Relaxed point defects in TiSc3O6 (Ia-3)

Each is one defect in a periodic cell, named by the atoms that it adds and removes. Nearby atoms may have rearranged, and its site needn't be the most stable one. Unless it was free, the lattice is the bulk crystal's, which may come from another functional.

One Ti vacancy (O48Sc24Ti7, net moment 4 μB), relaxed in r2SCAN+U:
79
Lattice="0 0 -9.7765 0 9.7765 0 9.7765 0 0" pbc="T T T"
Sc 7.353 0.36 -9.76
Sc 2.444 4.524 -9.754
Sc 2.491 9.415 -9.762
Sc 4.866 2.445 -9.413
Sc 0.017 7.353 -9.417
O 3.625 0.995 -8.896
O 0.881 3.625 -8.782
O 8.295 8.623 -8.709
O 8.686 1.594 -8.562
O 6.574 3.684 -8.647
O 1.614 6.139 -8.65
O 6.023 6.39 -8.611
O 3.759 8.091 -8.572
O 3.894 4.008 -8.514
O 6.139 1.127 -8.162
O 8.633 6.01 -8.248
O 1.215 8.686 -8.182
Sc 5.249 4.874 -7.379
Sc 4.524 0.023 -7.333
Sc 9.415 0.015 -7.286
Ti 7.332 2.444 -7.332
Sc 0.364 4.866 -7.332
Ti 2.444 7.332 -7.332
Ti 7.332 7.332 -7.332
O 8.525 3.761 -6.502
O 3.673 5.978 -6.483
O 6.031 8.655 -6.417
O 0.995 0.881 -6.151
O 5.978 3.294 -6.103
O 1.129 6.574 -6.092
O 8.642 8.275 -6.054
O 8.091 1.204 -6.017
O 6.37 6.041 -5.956
O 3.274 8.525 -6.015
O 4.008 1.263 -5.883
O 1.263 3.894 -5.769
Sc 0.023 2.444 -5.252
Sc 4.872 7.312 -5.248
Sc 2.445 0.364 -4.911
Sc 7.312 4.529 -4.905
Sc 2.397 5.249 -4.903
Sc 7.265 9.428 -4.885
Sc 4.874 2.397 -4.527
Sc 9.774 7.4 -4.539
O 6.39 1.166 -3.754
O 3.294 3.673 -3.798
O 8.261 6.075 -3.837
O 1.529 8.633 -3.767
O 8.655 3.36 -3.745
O 3.821 6.37 -3.735
O 5.939 8.261 -3.702
O 1.127 1.614 -3.637
O 6.041 3.821 -3.406
O 1.166 6.023 -3.387
O 8.59 8.725 -3.373
O 3.684 1.129 -3.203
Sc 4.529 4.872 -2.465
Sc 9.428 4.891 -2.512
Sc 0.36 0.017 -2.424
Ti 2.444 2.444 -2.444
Ti 7.332 2.444 -2.444
Ti 2.444 7.332 -2.444
Ti 7.332 7.332 -2.444
Sc 5.237 9.774 -2.377
O 1.204 3.759 -1.686
O 8.623 1.067 -1.482
O 6.075 5.939 -1.515
O 3.722 8.642 -1.502
O 3.761 3.274 -1.251
O 8.725 6.404 -1.187
O 1.067 8.295 -1.153
O 1.594 1.215 -1.09
O 6.01 1.529 -1.143
O 8.275 3.722 -1.134
O 3.36 6.031 -1.122
O 6.404 8.59 -1.051
Sc 0.015 2.491 -0.361
Sc 4.891 7.265 -0.349
Sc 7.4 5.237 -0.003
